Relaxed point defects in Sb7Se24K9Sc6 (C2/m)

Each is one defect in a periodic cell, named by the atoms that it adds and removes. Nearby atoms may have rearranged, and its site needn't be the most stable one. Unless it was free, the lattice is the bulk crystal's, which may come from another functional.

One Sc vacancy (K27Sb21Sc17Se72), relaxed in r2SCAN+rVV10:
137
Lattice="-10.4976 -6.0609 -0.0001 -10.4976 6.0609 -0.0001 2.332 0 -29.3154" pbc="T T T"
Sb -4.729 0.068 -29.293
Se -7.049 -4.045 -27.712
Se -10.533 -1.987 -27.68
Se -3.504 -2.003 -27.662
Se -13.977 0.031 -27.731
Se -6.99 0.047 -27.689
Se -0.015 0.042 -27.694
Se -3.585 2.041 -27.729
Se -10.553 2.068 -27.655
Se -7.054 4.056 -27.65
Sb -12.841 2.065 -26.058
Sb -9.358 -4.046 -26.039
Sb -12.813 -1.972 -26.009
Sb -9.378 0.039 -25.959
Sb -2.374 0.005 -26.03
Sb -5.862 2.042 -26.048
Sb -9.359 4.056 -26.04
Sb -5.834 -1.979 -25.933
Sb -16.394 0.013 -25.942
Se -11.677 -4.007 -24.365
Se -11.662 -0.037 -24.393
Se -4.709 -0.012 -24.378
Se -18.634 0.064 -24.382
Se -11.762 4.101 -24.364
Se -15.179 -1.969 -24.339
Se -8.169 -1.974 -24.328
Se -15.239 2.056 -24.29
Se -8.227 2.051 -24.337
K -0.007 -0.012 -22.095
K -3.464 2.047 -22.072
K -10.662 2.14 -22.085
K -10.466 -2.054 -21.966
K -3.622 -1.975 -21.977
K -13.988 0.02 -22.01
K -7.085 0.063 -21.995
K -7.001 4.096 -22.035
K -7.052 -3.925 -21.903
Se -9.503 0.184 -20.005
Se -9.382 -4.187 -19.859
Se -12.85 -2.028 -19.855
Se -2.28 -0.02 -19.891
Se -5.766 2.064 -19.907
Se -9.351 4.064 -19.88
Se -16.323 0.06 -19.82
Se -12.969 2.084 -19.799
Se -6.121 -1.753 -19.308
Sc -8.244 2.009 -18.596
Sc -11.535 -3.975 -18.373
Sc -15.178 -2.015 -18.38
Sc -11.615 -0.051 -18.403
Sc -4.405 0.137 -18.376
Sc -11.658 4.011 -18.37
Sc -18.671 0.052 -18.343
Sc -15.206 1.944 -18.158
Se -6.909 -0.405 -17.477
Se -7.007 3.874 -16.965
Se -10.631 -2.005 -16.904
Se -3.424 -2 -16.861
Se -13.977 -0.043 -16.887
Se -0.01 -0.029 -16.91
Se -10.433 1.983 -16.945
Se -3.484 2.063 -16.877
Se -6.923 -4.282 -16.771
K -9.331 -4.036 -14.751
K -9.296 -0.102 -14.784
K -5.822 -2.125 -14.734
K -16.303 -0.182 -14.658
K -2.289 0.001 -14.666
K -5.825 1.913 -14.721
K -12.779 1.976 -14.696
K -9.312 4.025 -14.717
K -12.836 -2.041 -14.648
Se -11.645 -4.08 -12.394
Se -15.153 -2.101 -12.394
Se -8.149 -2.062 -12.422
Se -4.657 -0.058 -12.425
Se -18.656 -0.043 -12.408
Se -11.636 -0.045 -12.412
Se -15.145 1.959 -12.418
Se -8.154 1.964 -12.441
Se -11.647 3.998 -12.409
Sc -6.983 -4.091 -10.976
Sc -10.48 -2.063 -10.962
Sc -3.488 -2.078 -10.976
Sc -13.981 -0.051 -10.967
Sc -6.987 -0.05 -10.973
Sc 0.018 -0.042 -10.964
Sc -10.483 1.974 -10.974
Sc -3.484 1.962 -10.956
Sc -6.994 3.989 -10.969
Se -9.313 -4.08 -9.489
Se -12.817 -2.066 -9.489
Se -5.82 -2.068 -9.5
Se -2.322 -0.054 -9.494
Se -16.316 -0.048 -9.5
Se -9.315 -0.039 -9.494
Se -12.819 1.971 -9.498
Se -5.829 1.966 -9.496
Se -9.319 3.991 -9.494
K -11.662 -4.085 -7.27
K -15.168 -2.067 -7.279
K -8.155 -2.047 -7.268
K -18.649 -0.038 -7.275
K -11.658 -0.029 -7.272
K -4.649 -0.041 -7.277
K -15.158 1.985 -7.275
K -8.162 1.989 -7.269
K -11.664 4 -7.274
Se -7 -4.063 -4.998
Se -10.515 -2.043 -5.004
Se -3.504 -2.041 -4.984
Se -10.501 2.017 -4.992
Se -3.517 2 -4.995
Se -7.004 4.015 -4.995
Se -14.014 -0.042 -4.946
Se -6.963 0.003 -4.944
Se 0.011 -0.043 -4.945
Sb -5.843 1.961 -3.366
Sb -9.339 -4.057 -3.306
Sb -12.836 -1.977 -3.33
Sb -5.852 -2.01 -3.292
Sb -16.312 0.005 -3.332
Sb -9.351 -0.023 -3.273
Sb -2.348 -0.034 -3.299
Sb -12.821 2.028 -3.294
Sb -9.378 4.061 -3.342
Se -11.658 -0.017 -1.66
Se -4.684 -0.026 -1.658
Se -11.68 4.03 -1.659
Se -11.657 -4.071 -1.632
Se -15.149 -1.991 -1.626
Se -8.18 -2.026 -1.644
Se -18.697 0.004 -1.639
Se -15.162 1.997 -1.649
Se -8.18 1.964 -1.635
Sb -10.477 -5.966 -0.001
Sb -14.094 -0.048 -0.004
